Relaxed structures from a DFT study of HCl adsorbed on bare Ni(100)

They can include metastable forms and reference structures, such as a clean host or a free molecule. Learned potentials proposed many of the starting structures, and made any amorphous part.

A slab (ClHNi64, net moment 48.7 μB), relaxed in r2SCAN+rVV10 with the first 32 atoms held:
66
Lattice="9.8011 0 0 0 9.8011 0 0 0 22" pbc="T T F"
Ni 1.225 1.225 5
Ni 3.675 1.225 5
Ni 6.126 1.225 5
Ni 8.576 1.225 5
Ni 1.225 3.675 5
Ni 3.675 3.675 5
Ni 6.126 3.675 5
Ni 8.576 3.675 5
Ni 1.225 6.126 5
Ni 3.675 6.126 5
Ni 6.126 6.126 5
Ni 8.576 6.126 5
Ni 1.225 8.576 5
Ni 3.675 8.576 5
Ni 6.126 8.576 5
Ni 8.576 8.576 5
Ni 0 0 6.733
Ni 2.45 0 6.733
Ni 4.901 0 6.733
Ni 7.351 0 6.733
Ni 0 2.45 6.733
Ni 2.45 2.45 6.733
Ni 4.901 2.45 6.733
Ni 7.351 2.45 6.733
Ni 0 4.901 6.733
Ni 2.45 4.901 6.733
Ni 4.901 4.901 6.733
Ni 7.351 4.901 6.733
Ni 0 7.351 6.733
Ni 2.45 7.351 6.733
Ni 4.901 7.351 6.733
Ni 7.351 7.351 6.733
Ni 1.225 1.225 8.497
Ni 3.667 1.225 8.491
Ni 6.127 1.225 8.479
Ni 8.581 1.225 8.494
Ni 1.228 3.674 8.494
Ni 3.688 3.694 8.512
Ni 6.126 3.674 8.495
Ni 8.565 3.687 8.517
Ni 1.222 6.126 8.474
Ni 3.677 6.126 8.488
Ni 6.128 6.126 8.488
Ni 8.571 6.126 8.489
Ni 1.228 8.577 8.494
Ni 3.689 8.558 8.513
Ni 6.126 8.577 8.496
Ni 8.565 8.564 8.518
Ni 4.901 0.016 10.153
Ni 7.344 0.015 10.16
Ni 4.901 2.435 10.153
Ni 7.344 2.435 10.16
Ni 0.001 2.454 10.162
Ni 2.453 2.452 10.163
Ni 0.003 4.902 10.154
Ni 2.433 4.917 10.198
Ni 4.874 4.859 10.225
Ni 7.386 4.864 10.236
Ni 0.003 7.349 10.155
Ni 2.433 7.335 10.198
Ni 4.873 7.393 10.226
Ni 7.386 7.387 10.237
Ni 0.001 9.798 10.162
Ni 2.453 9.8 10.164
H 2.407 6.125 11.28
Cl 6.132 6.124 11.793

A slab (ClHNi64, net moment 48.7 μB), relaxed in r2SCAN+rVV10 with the first 32 atoms held:
66
Lattice="9.8011 0 0 0 9.8011 0 0 0 22" pbc="T T F"
Ni 1.225 1.225 5
Ni 3.675 1.225 5
Ni 6.126 1.225 5
Ni 8.576 1.225 5
Ni 1.225 3.675 5
Ni 3.675 3.675 5
Ni 6.126 3.675 5
Ni 8.576 3.675 5
Ni 1.225 6.126 5
Ni 3.675 6.126 5
Ni 6.126 6.126 5
Ni 8.576 6.126 5
Ni 1.225 8.576 5
Ni 3.675 8.576 5
Ni 6.126 8.576 5
Ni 8.576 8.576 5
Ni 0 0 6.733
Ni 2.45 0 6.733
Ni 4.901 0 6.733
Ni 7.351 0 6.733
Ni 0 2.45 6.733
Ni 2.45 2.45 6.733
Ni 4.901 2.45 6.733
Ni 7.351 2.45 6.733
Ni 0 4.901 6.733
Ni 2.45 4.901 6.733
Ni 4.901 4.901 6.733
Ni 7.351 4.901 6.733
Ni 0 7.351 6.733
Ni 2.45 7.351 6.733
Ni 4.901 7.351 6.733
Ni 7.351 7.351 6.733
Ni 1.224 1.225 8.489
Ni 3.674 1.225 8.489
Ni 6.129 1.225 8.476
Ni 8.581 1.226 8.488
Ni 1.225 3.676 8.496
Ni 3.663 3.657 8.514
Ni 6.123 3.677 8.496
Ni 8.587 3.664 8.518
Ni 1.224 6.125 8.479
Ni 3.684 6.125 8.492
Ni 6.126 6.125 8.495
Ni 8.571 6.125 8.492
Ni 1.225 8.575 8.494
Ni 3.663 8.594 8.512
Ni 6.123 8.575 8.493
Ni 8.587 8.588 8.516
Ni 4.917 0.015 10.198
Ni 7.349 0.001 10.155
Ni 4.918 2.433 10.199
Ni 7.349 2.449 10.155
Ni 2.478 2.492 10.225
Ni 9.767 2.486 10.236
Ni 0.006 4.916 10.16
Ni 2.45 4.916 10.154
Ni 4.898 4.899 10.164
Ni 7.35 4.898 10.161
Ni 0.006 7.336 10.159
Ni 2.449 7.335 10.153
Ni 4.898 7.353 10.163
Ni 7.35 7.354 10.161
Ni 2.478 9.758 10.224
Ni 9.767 9.765 10.235
H 4.945 1.223 11.279
Cl 1.221 1.225 11.792

A slab (ClHNi64, net moment 48.7 μB), relaxed in r2SCAN+rVV10 with the first 32 atoms held:
66
Lattice="9.8011 0 0 0 9.8011 0 0 0 22" pbc="T T F"
Ni 1.225 1.225 5
Ni 3.675 1.225 5
Ni 6.126 1.225 5
Ni 8.576 1.225 5
Ni 1.225 3.675 5
Ni 3.675 3.675 5
Ni 6.126 3.675 5
Ni 8.576 3.675 5
Ni 1.225 6.126 5
Ni 3.675 6.126 5
Ni 6.126 6.126 5
Ni 8.576 6.126 5
Ni 1.225 8.576 5
Ni 3.675 8.576 5
Ni 6.126 8.576 5
Ni 8.576 8.576 5
Ni 0 0 6.733
Ni 2.45 0 6.733
Ni 4.901 0 6.733
Ni 7.351 0 6.733
Ni 0 2.45 6.733
Ni 2.45 2.45 6.733
Ni 4.901 2.45 6.733
Ni 7.351 2.45 6.733
Ni 0 4.901 6.733
Ni 2.45 4.901 6.733
Ni 4.901 4.901 6.733
Ni 7.351 4.901 6.733
Ni 0 7.351 6.733
Ni 2.45 7.351 6.733
Ni 4.901 7.351 6.733
Ni 7.351 7.351 6.733
Ni 1.236 1.237 8.517
Ni 3.675 1.224 8.494
Ni 6.113 1.243 8.511
Ni 8.573 1.224 8.493
Ni 1.23 3.676 8.49
Ni 3.674 3.676 8.49
Ni 6.125 3.676 8.489
Ni 8.579 3.676 8.476
Ni 1.236 6.114 8.518
Ni 3.675 6.127 8.496
Ni 6.113 6.107 8.513
Ni 8.574 6.127 8.495
Ni 1.22 8.576 8.493
Ni 3.675 8.576 8.479
Ni 6.134 8.576 8.492
Ni 8.576 8.576 8.495
Ni 7.348 0.003 10.163
Ni 9.8 0.004 10.161
Ni 2.417 2.413 10.235
Ni 4.928 2.408 10.224
Ni 7.367 2.466 10.198
Ni 9.799 2.451 10.156
Ni 2.416 4.937 10.236
Ni 4.928 4.942 10.225
Ni 7.368 4.884 10.199
Ni 9.8 4.899 10.156
Ni -0.001 7.347 10.162
Ni 7.348 7.349 10.164
Ni 2.457 7.366 10.16
Ni 4.901 7.366 10.154
Ni 2.457 9.786 10.159
Ni 4.901 9.786 10.153
H 7.395 3.674 11.279
Cl 3.673 3.675 11.793

A slab (ClHNi64, net moment 48.7 μB), relaxed in r2SCAN+rVV10 with the first 32 atoms held:
66
Lattice="9.8011 0 0 0 9.8011 0 0 0 22" pbc="T T F"
Ni 1.225 1.225 5
Ni 3.675 1.225 5
Ni 6.126 1.225 5
Ni 8.576 1.225 5
Ni 1.225 3.675 5
Ni 3.675 3.675 5
Ni 6.126 3.675 5
Ni 8.576 3.675 5
Ni 1.225 6.126 5
Ni 3.675 6.126 5
Ni 6.126 6.126 5
Ni 8.576 6.126 5
Ni 1.225 8.576 5
Ni 3.675 8.576 5
Ni 6.126 8.576 5
Ni 8.576 8.576 5
Ni 0 0 6.733
Ni 2.45 0 6.733
Ni 4.901 0 6.733
Ni 7.351 0 6.733
Ni 0 2.45 6.733
Ni 2.45 2.45 6.733
Ni 4.901 2.45 6.733
Ni 7.351 2.45 6.733
Ni 0 4.901 6.733
Ni 2.45 4.901 6.733
Ni 4.901 4.901 6.733
Ni 7.351 4.901 6.733
Ni 0 7.351 6.733
Ni 2.45 7.351 6.733
Ni 4.901 7.351 6.733
Ni 7.351 7.351 6.733
Ni 1.224 1.228 8.492
Ni 3.676 1.222 8.476
Ni 6.127 1.228 8.496
Ni 8.576 1.225 8.495
Ni 1.244 3.688 8.511
Ni 3.676 3.677 8.489
Ni 6.107 3.688 8.514
Ni 8.575 3.667 8.491
Ni 1.224 6.126 8.494
Ni 3.676 6.128 8.49
Ni 6.127 6.126 8.497
Ni 8.575 6.127 8.479
Ni 1.237 8.565 8.516
Ni 3.676 8.572 8.49
Ni 6.114 8.565 8.518
Ni 8.576 8.581 8.492
Ni 0.004 0.001 10.161
Ni 2.451 0.002 10.155
Ni 4.899 0.002 10.156
Ni 7.348 0.001 10.162
Ni 2.466 2.434 10.198
Ni 4.884 2.434 10.2
Ni 0.002 2.453 10.162
Ni 7.349 2.453 10.164
Ni 2.407 4.873 10.224
Ni 4.942 4.873 10.225
Ni 7.367 4.901 10.153
Ni 9.785 4.901 10.153
Ni 7.366 7.344 10.16
Ni 9.786 7.344 10.159
Ni 2.413 7.386 10.235
Ni 4.937 7.386 10.236
H 3.674 2.412 11.28
Cl 3.675 6.129 11.793

A slab (ClHNi64, net moment 48.7 μB), relaxed in r2SCAN+rVV10 with the first 32 atoms held:
66
Lattice="9.8011 0 0 0 9.8011 0 0 0 22" pbc="T T F"
Ni 1.225 1.225 5
Ni 3.675 1.225 5
Ni 6.126 1.225 5
Ni 8.576 1.225 5
Ni 1.225 3.675 5
Ni 3.675 3.675 5
Ni 6.126 3.675 5
Ni 8.576 3.675 5
Ni 1.225 6.126 5
Ni 3.675 6.126 5
Ni 6.126 6.126 5
Ni 8.576 6.126 5
Ni 1.225 8.576 5
Ni 3.675 8.576 5
Ni 6.126 8.576 5
Ni 8.576 8.576 5
Ni 0 0 6.733
Ni 2.45 0 6.733
Ni 4.901 0 6.733
Ni 7.351 0 6.733
Ni 0 2.45 6.733
Ni 2.45 2.45 6.733
Ni 4.901 2.45 6.733
Ni 7.351 2.45 6.733
Ni 0 4.901 6.733
Ni 2.45 4.901 6.733
Ni 4.901 4.901 6.733
Ni 7.351 4.901 6.733
Ni 0 7.351 6.733
Ni 2.45 7.351 6.733
Ni 4.901 7.351 6.733
Ni 7.351 7.351 6.733
Ni 1.22 1.225 8.492
Ni 3.675 1.225 8.478
Ni 6.134 1.225 8.492
Ni 8.576 1.225 8.495
Ni 1.235 3.687 8.516
Ni 3.675 3.675 8.494
Ni 6.113 3.694 8.512
Ni 8.573 3.674 8.492
Ni 1.23 6.126 8.49
Ni 3.674 6.126 8.489
Ni 6.125 6.126 8.49
Ni 8.579 6.126 8.476
Ni 1.236 8.565 8.518
Ni 3.675 8.577 8.496
Ni 6.113 8.557 8.514
Ni 8.573 8.577 8.495
Ni 2.457 0.016 10.16
Ni 4.9 0.016 10.153
Ni 2.457 2.435 10.159
Ni 4.9 2.434 10.153
Ni 7.348 2.452 10.163
Ni 9.8 2.453 10.161
Ni 2.416 4.863 10.235
Ni 4.927 4.858 10.224
Ni 7.368 4.916 10.198
Ni 9.799 4.901 10.155
Ni 7.368 7.335 10.2
Ni 9.799 7.35 10.156
Ni 2.416 7.388 10.236
Ni 4.927 7.393 10.225
Ni -0.001 9.799 10.161
Ni 7.348 9.8 10.164
H 7.408 6.125 11.279
Cl 3.669 6.125 11.794

A slab (ClHNi64, net moment 48.1 μB), relaxed in r2SCAN+rVV10 with the first 32 atoms held:
66
Lattice="9.8011 0 0 0 9.8011 0 0 0 22" pbc="T T F"
Ni 1.225 1.225 5
Ni 3.675 1.225 5
Ni 6.126 1.225 5
Ni 8.576 1.225 5
Ni 1.225 3.675 5
Ni 3.675 3.675 5
Ni 6.126 3.675 5
Ni 8.576 3.675 5
Ni 1.225 6.126 5
Ni 3.675 6.126 5
Ni 6.126 6.126 5
Ni 8.576 6.126 5
Ni 1.225 8.576 5
Ni 3.675 8.576 5
Ni 6.126 8.576 5
Ni 8.576 8.576 5
Ni 0 0 6.733
Ni 2.45 0 6.733
Ni 4.901 0 6.733
Ni 7.351 0 6.733
Ni 0 2.45 6.733
Ni 2.45 2.45 6.733
Ni 4.901 2.45 6.733
Ni 7.351 2.45 6.733
Ni 0 4.901 6.733
Ni 2.45 4.901 6.733
Ni 4.901 4.901 6.733
Ni 7.351 4.901 6.733
Ni 0 7.351 6.733
Ni 2.45 7.351 6.733
Ni 4.901 7.351 6.733
Ni 7.351 7.351 6.733
Ni 1.223 1.223 8.491
Ni 3.672 1.227 8.492
Ni 6.129 1.227 8.496
Ni 8.579 1.221 8.488
Ni 1.227 3.672 8.491
Ni 3.688 3.687 8.517
Ni 6.116 3.686 8.519
Ni 8.574 3.671 8.489
Ni 1.228 6.129 8.496
Ni 3.686 6.115 8.515
Ni 6.117 6.115 8.518
Ni 8.574 6.13 8.493
Ni 1.221 8.579 8.488
Ni 3.669 8.576 8.488
Ni 6.13 8.576 8.492
Ni 8.58 8.58 8.485
Ni 4.902 7.379 10.147
Ni 0 -0.001 10.164
Ni 2.449 -0.001 10.163
Ni 0 2.449 10.163
Ni 2.447 2.446 10.161
Ni 4.899 2.423 10.16
Ni 7.356 2.444 10.159
Ni 0.002 4.899 10.163
Ni 2.424 4.899 10.159
Ni 7.383 4.901 10.159
Ni 2.448 7.357 10.158
Ni 7.352 7.356 10.159
Ni 9.799 7.353 10.164
Ni 4.9 9.799 10.165
Ni 7.354 9.799 10.165
Ni 4.887 4.891 10.312
Cl 5.054 5.05 12.634
H 5.533 6.257 12.642

A slab (ClHNi64, net moment 48.4 μB), relaxed in r2SCAN+rVV10 with the first 32 atoms held:
66
Lattice="9.8011 0 0 0 9.8011 0 0 0 22" pbc="T T F"
Ni 1.225 1.225 5
Ni 3.675 1.225 5
Ni 6.126 1.225 5
Ni 8.576 1.225 5
Ni 1.225 3.675 5
Ni 3.675 3.675 5
Ni 6.126 3.675 5
Ni 8.576 3.675 5
Ni 1.225 6.126 5
Ni 3.675 6.126 5
Ni 6.126 6.126 5
Ni 8.576 6.126 5
Ni 1.225 8.576 5
Ni 3.675 8.576 5
Ni 6.126 8.576 5
Ni 8.576 8.576 5
Ni 0 0 6.733
Ni 2.45 0 6.733
Ni 4.901 0 6.733
Ni 7.351 0 6.733
Ni 0 2.45 6.733
Ni 2.45 2.45 6.733
Ni 4.901 2.45 6.733
Ni 7.351 2.45 6.733
Ni 0 4.901 6.733
Ni 2.45 4.901 6.733
Ni 4.901 4.901 6.733
Ni 7.351 4.901 6.733
Ni 0 7.351 6.733
Ni 2.45 7.351 6.733
Ni 4.901 7.351 6.733
Ni 7.351 7.351 6.733
Ni 1.225 3.676 8.442
Ni 1.225 1.216 8.481
Ni 3.683 1.244 8.523
Ni 6.126 1.225 8.497
Ni 8.569 1.244 8.525
Ni 3.682 3.676 8.488
Ni 6.126 3.676 8.493
Ni 8.57 3.676 8.489
Ni 1.225 6.135 8.486
Ni 3.683 6.107 8.526
Ni 6.126 6.125 8.5
Ni 8.569 6.107 8.527
Ni 1.225 8.576 8.485
Ni 3.67 8.576 8.493
Ni 6.126 8.575 8.479
Ni 8.582 8.575 8.495
Ni 0.004 0.001 10.162
Ni 2.447 0.001 10.162
Ni 4.864 2.415 10.231
Ni 7.388 2.415 10.232
Ni 0.023 2.461 10.174
Ni 2.428 2.461 10.173
Ni 0.023 4.888 10.175
Ni 2.428 4.889 10.174
Ni 4.864 4.934 10.232
Ni 7.388 4.935 10.233
Ni 0.004 7.351 10.164
Ni 2.448 7.351 10.163
Ni 4.903 7.365 10.158
Ni 7.348 7.365 10.159
Ni 4.903 9.787 10.157
Ni 7.348 9.787 10.158
H 1.228 3.675 10.844
Cl 6.127 3.675 11.789

A slab (ClHNi64, net moment 48.3 μB), relaxed in r2SCAN+rVV10 with the first 32 atoms held:
66
Lattice="9.8011 0 0 0 9.8011 0 0 0 22" pbc="T T F"
Ni 1.225 1.225 5
Ni 3.675 1.225 5
Ni 6.126 1.225 5
Ni 8.576 1.225 5
Ni 1.225 3.675 5
Ni 3.675 3.675 5
Ni 6.126 3.675 5
Ni 8.576 3.675 5
Ni 1.225 6.126 5
Ni 3.675 6.126 5
Ni 6.126 6.126 5
Ni 8.576 6.126 5
Ni 1.225 8.576 5
Ni 3.675 8.576 5
Ni 6.126 8.576 5
Ni 8.576 8.576 5
Ni 0 0 6.733
Ni 2.45 0 6.733
Ni 4.901 0 6.733
Ni 7.351 0 6.733
Ni 0 2.45 6.733
Ni 2.45 2.45 6.733
Ni 4.901 2.45 6.733
Ni 7.351 2.45 6.733
Ni 0 4.901 6.733
Ni 2.45 4.901 6.733
Ni 4.901 4.901 6.733
Ni 7.351 4.901 6.733
Ni 0 7.351 6.733
Ni 2.45 7.351 6.733
Ni 4.901 7.351 6.733
Ni 7.351 7.351 6.733
Ni 1.22 1.225 8.494
Ni 3.684 1.232 8.489
Ni 6.134 1.219 8.482
Ni 8.571 1.23 8.503
Ni 1.239 3.69 8.515
Ni 3.67 3.677 8.485
Ni 6.112 3.69 8.475
Ni 8.582 3.667 8.482
Ni 1.226 6.128 8.5
Ni 3.678 6.123 8.498
Ni 6.125 6.132 8.486
Ni 8.569 6.117 8.49
Ni 1.239 8.562 8.52
Ni 3.673 8.575 8.499
Ni 6.111 8.562 8.515
Ni 8.576 8.581 8.494
Ni 0 0.001 10.164
Ni 2.458 0.021 10.159
Ni 4.899 0.013 10.158
Ni 2.458 2.437 10.158
Ni 4.911 2.444 10.175
Ni 0.006 2.455 10.162
Ni 7.343 2.459 10.181
Ni 2.42 4.861 10.231
Ni 4.945 4.856 10.238
Ni 7.357 4.89 10.175
Ni 9.788 4.901 10.158
Ni 7.365 7.343 10.158
Ni 9.781 7.343 10.16
Ni 2.413 7.388 10.236
Ni 4.94 7.382 10.231
Ni 7.346 9.796 10.163
H 6.159 3.643 10.857
Cl 3.671 6.129 11.793

A slab (ClHNi64, net moment 40.2 μB), relaxed in rev-vdW-DF2 with the first 32 atoms held:
66
Lattice="9.8913 0 0 0 9.8913 0 0 0 22.2024" pbc="T T F"
Ni 1.236 1.236 5.046
Ni 3.709 1.236 5.046
Ni 6.182 1.236 5.046
Ni 8.655 1.236 5.046
Ni 1.236 3.709 5.046
Ni 3.709 3.709 5.046
Ni 6.182 3.709 5.046
Ni 8.655 3.709 5.046
Ni 1.236 6.182 5.046
Ni 3.709 6.182 5.046
Ni 6.182 6.182 5.046
Ni 8.655 6.182 5.046
Ni 1.236 8.655 5.046
Ni 3.709 8.655 5.046
Ni 6.182 8.655 5.046
Ni 8.655 8.655 5.046
Ni 0 0 6.795
Ni 2.473 0 6.795
Ni 4.946 0 6.795
Ni 7.419 0 6.795
Ni 0 2.473 6.795
Ni 2.473 2.473 6.795
Ni 4.946 2.473 6.795
Ni 7.419 2.473 6.795
Ni 0 4.946 6.795
Ni 2.473 4.946 6.795
Ni 4.946 4.946 6.795
Ni 7.419 4.946 6.795
Ni 0 7.419 6.795
Ni 2.473 7.419 6.795
Ni 4.946 7.419 6.795
Ni 7.419 7.419 6.795
Ni 6.182 3.709 8.546
Ni 6.182 8.655 8.52
Ni 1.236 1.231 8.561
Ni 3.725 1.242 8.583
Ni 6.182 1.245 8.559
Ni 8.639 1.242 8.584
Ni 1.236 3.709 8.552
Ni 3.713 3.709 8.564
Ni 8.651 3.709 8.565
Ni 1.236 6.187 8.561
Ni 3.725 6.177 8.583
Ni 6.182 6.173 8.559
Ni 8.639 6.177 8.584
Ni 1.236 8.655 8.567
Ni 3.7 8.655 8.557
Ni 8.664 8.655 8.557
Ni 2.474 0.001 10.259
Ni 9.89 0.001 10.26
Ni 4.914 2.441 10.306
Ni 7.45 2.441 10.306
Ni 0.017 2.475 10.251
Ni 2.456 2.475 10.251
Ni 0.017 4.943 10.251
Ni 2.456 4.943 10.251
Ni 4.914 4.978 10.306
Ni 7.45 4.978 10.306
Ni 2.475 7.417 10.259
Ni 4.957 7.441 10.269
Ni 7.407 7.441 10.27
Ni 9.89 7.417 10.26
Ni 4.957 9.87 10.269
Ni 7.407 9.87 10.27
H 6.182 8.652 10.896
Cl 6.182 3.71 11.813

A slab (ClHNi64, net moment 40.5 μB), relaxed in vdW-DF2 with the first 32 atoms held:
66
Lattice="10.2343 0 0 0 10.2343 0 0 0 22.9724" pbc="T T F"
Ni 1.279 1.279 5.221
Ni 3.837 1.279 5.221
Ni 6.397 1.279 5.221
Ni 8.955 1.279 5.221
Ni 1.279 3.837 5.221
Ni 3.837 3.837 5.221
Ni 6.397 3.837 5.221
Ni 8.955 3.837 5.221
Ni 1.279 6.397 5.221
Ni 3.837 6.397 5.221
Ni 6.397 6.397 5.221
Ni 8.955 6.397 5.221
Ni 1.279 8.955 5.221
Ni 3.837 8.955 5.221
Ni 6.397 8.955 5.221
Ni 8.955 8.955 5.221
Ni 0 0 7.031
Ni 2.558 0 7.031
Ni 5.118 0 7.031
Ni 7.676 0 7.031
Ni 0 2.558 7.031
Ni 2.558 2.558 7.031
Ni 5.118 2.558 7.031
Ni 7.676 2.558 7.031
Ni 0 5.118 7.031
Ni 2.558 5.118 7.031
Ni 5.118 5.118 7.031
Ni 7.676 5.118 7.031
Ni 0 7.676 7.031
Ni 2.558 7.676 7.031
Ni 5.118 7.676 7.031
Ni 7.676 7.676 7.031
Ni 1.279 1.279 8.865
Ni 3.838 1.279 8.865
Ni 6.397 1.28 8.865
Ni 8.955 1.279 8.865
Ni 1.279 3.838 8.865
Ni 3.838 3.838 8.865
Ni 6.397 3.837 8.865
Ni 8.955 3.838 8.865
Ni 1.279 6.397 8.866
Ni 3.836 6.396 8.863
Ni 6.397 6.395 8.862
Ni 8.956 6.396 8.864
Ni 1.279 8.955 8.866
Ni 3.836 8.956 8.863
Ni 6.397 8.956 8.862
Ni 8.956 8.956 8.864
Ni 0 0 10.611
Ni 2.559 0 10.611
Ni 7.676 -0.001 10.611
Ni 0 2.559 10.611
Ni 2.559 2.559 10.611
Ni 5.117 2.558 10.611
Ni 7.676 2.558 10.611
Ni 0 5.117 10.611
Ni 2.559 5.117 10.611
Ni 5.117 5.118 10.61
Ni 7.676 5.117 10.61
Ni 2.561 7.676 10.611
Ni 5.123 7.675 10.605
Ni 7.67 7.675 10.607
Ni 10.232 7.676 10.612
Ni 5.117 10.233 10.611
H 6.283 7.492 12.863
Cl 6.278 7.425 14.17

A slab (ClHNi64, net moment 43.1 μB), relaxed in RPBE with the first 32 atoms held:
66
Lattice="10.0491 0 0 0 10.0491 0 0 0 22.5566" pbc="T T F"
Ni 1.256 1.256 5.127
Ni 3.768 1.256 5.127
Ni 6.281 1.256 5.127
Ni 8.793 1.256 5.127
Ni 1.256 3.768 5.127
Ni 3.768 3.768 5.127
Ni 6.281 3.768 5.127
Ni 8.793 3.768 5.127
Ni 1.256 6.281 5.127
Ni 3.768 6.281 5.127
Ni 6.281 6.281 5.127
Ni 8.793 6.281 5.127
Ni 1.256 8.793 5.127
Ni 3.768 8.793 5.127
Ni 6.281 8.793 5.127
Ni 8.793 8.793 5.127
Ni 0 0 6.903
Ni 2.512 0 6.903
Ni 5.025 0 6.903
Ni 7.537 0 6.903
Ni 0 2.512 6.903
Ni 2.512 2.512 6.903
Ni 5.025 2.512 6.903
Ni 7.537 2.512 6.903
Ni 0 5.025 6.903
Ni 2.512 5.025 6.903
Ni 5.025 5.025 6.903
Ni 7.537 5.025 6.903
Ni 0 7.537 6.903
Ni 2.512 7.537 6.903
Ni 5.025 7.537 6.903
Ni 7.537 7.537 6.903
Ni 1.256 1.256 8.704
Ni 3.769 1.256 8.705
Ni 6.281 1.256 8.705
Ni 8.793 1.256 8.705
Ni 1.256 3.769 8.705
Ni 3.768 3.768 8.704
Ni 6.281 3.767 8.704
Ni 8.793 3.769 8.705
Ni 1.256 6.281 8.705
Ni 3.767 6.281 8.703
Ni 6.281 6.281 8.703
Ni 8.793 6.281 8.705
Ni 1.256 8.793 8.705
Ni 3.769 8.793 8.705
Ni 6.281 8.793 8.705
Ni 8.793 8.793 8.706
Ni 0 0 10.417
Ni 2.512 0 10.417
Ni 7.537 0 10.417
Ni 0 2.512 10.417
Ni 2.512 2.512 10.416
Ni 5.024 2.514 10.417
Ni 7.537 2.513 10.417
Ni -0.001 5.025 10.417
Ni 2.513 5.024 10.417
Ni 5.026 5.027 10.412
Ni 7.534 5.026 10.416
Ni 0 7.537 10.418
Ni 2.513 7.537 10.417
Ni 5.026 7.533 10.416
Ni 7.535 7.535 10.418
Ni 5.025 10.048 10.418
H 5.931 6.075 13.071
Cl 5.893 6.054 14.37

A slab (ClHNi64, net moment 40.2 μB), relaxed in rev-vdW-DF2 with the first 32 atoms held:
66
Lattice="9.8913 0 0 0 9.8913 0 0 0 22.2024" pbc="T T F"
Ni 1.236 1.236 5.046
Ni 3.709 1.236 5.046
Ni 6.182 1.236 5.046
Ni 8.655 1.236 5.046
Ni 1.236 3.709 5.046
Ni 3.709 3.709 5.046
Ni 6.182 3.709 5.046
Ni 8.655 3.709 5.046
Ni 1.236 6.182 5.046
Ni 3.709 6.182 5.046
Ni 6.182 6.182 5.046
Ni 8.655 6.182 5.046
Ni 1.236 8.655 5.046
Ni 3.709 8.655 5.046
Ni 6.182 8.655 5.046
Ni 8.655 8.655 5.046
Ni 0 0 6.795
Ni 2.473 0 6.795
Ni 4.946 0 6.795
Ni 7.419 0 6.795
Ni 0 2.473 6.795
Ni 2.473 2.473 6.795
Ni 4.946 2.473 6.795
Ni 7.419 2.473 6.795
Ni 0 4.946 6.795
Ni 2.473 4.946 6.795
Ni 4.946 4.946 6.795
Ni 7.419 4.946 6.795
Ni 0 7.419 6.795
Ni 2.473 7.419 6.795
Ni 4.946 7.419 6.795
Ni 7.419 7.419 6.795
Ni 1.236 3.709 8.52
Ni 6.182 3.709 8.545
Ni 1.236 1.227 8.555
Ni 6.182 1.24 8.564
Ni 3.715 1.252 8.583
Ni 8.65 1.252 8.583
Ni 3.718 3.71 8.559
Ni 8.646 3.71 8.559
Ni 1.236 6.191 8.56
Ni 3.715 6.166 8.585
Ni 6.182 6.178 8.567
Ni 8.649 6.166 8.586
Ni 1.236 8.655 8.567
Ni 3.704 8.655 8.561
Ni 6.182 8.654 8.552
Ni 8.66 8.654 8.562
Ni -0.001 0.002 10.26
Ni 2.474 0.002 10.259
Ni 4.914 2.442 10.306
Ni 7.45 2.442 10.306
Ni 0.022 2.483 10.268
Ni 2.451 2.483 10.268
Ni 0.022 4.934 10.269
Ni 2.451 4.934 10.269
Ni 4.914 4.976 10.307
Ni 7.45 4.976 10.307
Ni 2.474 7.417 10.26
Ni 4.948 7.436 10.253
Ni 7.416 7.436 10.253
Ni 9.89 7.417 10.261
Ni 4.948 9.875 10.252
Ni 7.416 9.875 10.252
H 1.237 3.708 10.891
Cl 6.182 3.709 11.812

A slab (ClHNi64, net moment 40.4 μB), relaxed in vdW-DF2 with the first 32 atoms held:
66
Lattice="10.2343 0 0 0 10.2343 0 0 0 22.9724" pbc="T T F"
Ni 1.279 1.279 5.221
Ni 3.837 1.279 5.221
Ni 6.397 1.279 5.221
Ni 8.955 1.279 5.221
Ni 1.279 3.837 5.221
Ni 3.837 3.837 5.221
Ni 6.397 3.837 5.221
Ni 8.955 3.837 5.221
Ni 1.279 6.397 5.221
Ni 3.837 6.397 5.221
Ni 6.397 6.397 5.221
Ni 8.955 6.397 5.221
Ni 1.279 8.955 5.221
Ni 3.837 8.955 5.221
Ni 6.397 8.955 5.221
Ni 8.955 8.955 5.221
Ni 0 0 7.031
Ni 2.558 0 7.031
Ni 5.118 0 7.031
Ni 7.676 0 7.031
Ni 0 2.558 7.031
Ni 2.558 2.558 7.031
Ni 5.118 2.558 7.031
Ni 7.676 2.558 7.031
Ni 0 5.118 7.031
Ni 2.558 5.118 7.031
Ni 5.118 5.118 7.031
Ni 7.676 5.118 7.031
Ni 0 7.676 7.031
Ni 2.558 7.676 7.031
Ni 5.118 7.676 7.031
Ni 7.676 7.676 7.031
Ni 1.279 3.838 8.797
Ni 6.397 8.954 8.847
Ni 1.279 1.268 8.85
Ni 3.845 1.302 8.891
Ni 6.397 1.286 8.863
Ni 8.948 1.302 8.891
Ni 3.85 3.839 8.856
Ni 6.397 3.838 8.854
Ni 8.943 3.839 8.857
Ni 1.279 6.407 8.855
Ni 3.845 6.374 8.893
Ni 6.397 6.39 8.867
Ni 8.948 6.373 8.893
Ni 1.279 8.955 8.865
Ni 3.831 8.955 8.857
Ni 8.962 8.954 8.857
Ni 0 0.003 10.609
Ni 2.559 0.003 10.608
Ni 0.03 2.576 10.622
Ni 2.528 2.576 10.621
Ni 0.03 5.099 10.623
Ni 2.529 5.099 10.623
Ni 0 7.674 10.61
Ni 2.559 7.674 10.61
Ni 5.119 7.697 10.601
Ni 7.674 7.697 10.601
Ni 5.119 10.214 10.6
Ni 7.674 10.214 10.6
Ni 5.067 2.511 10.665
Ni 7.726 2.511 10.665
Ni 5.067 5.163 10.666
Ni 7.726 5.163 10.667
H 1.28 3.837 11.253
Cl 6.397 3.838 12.304
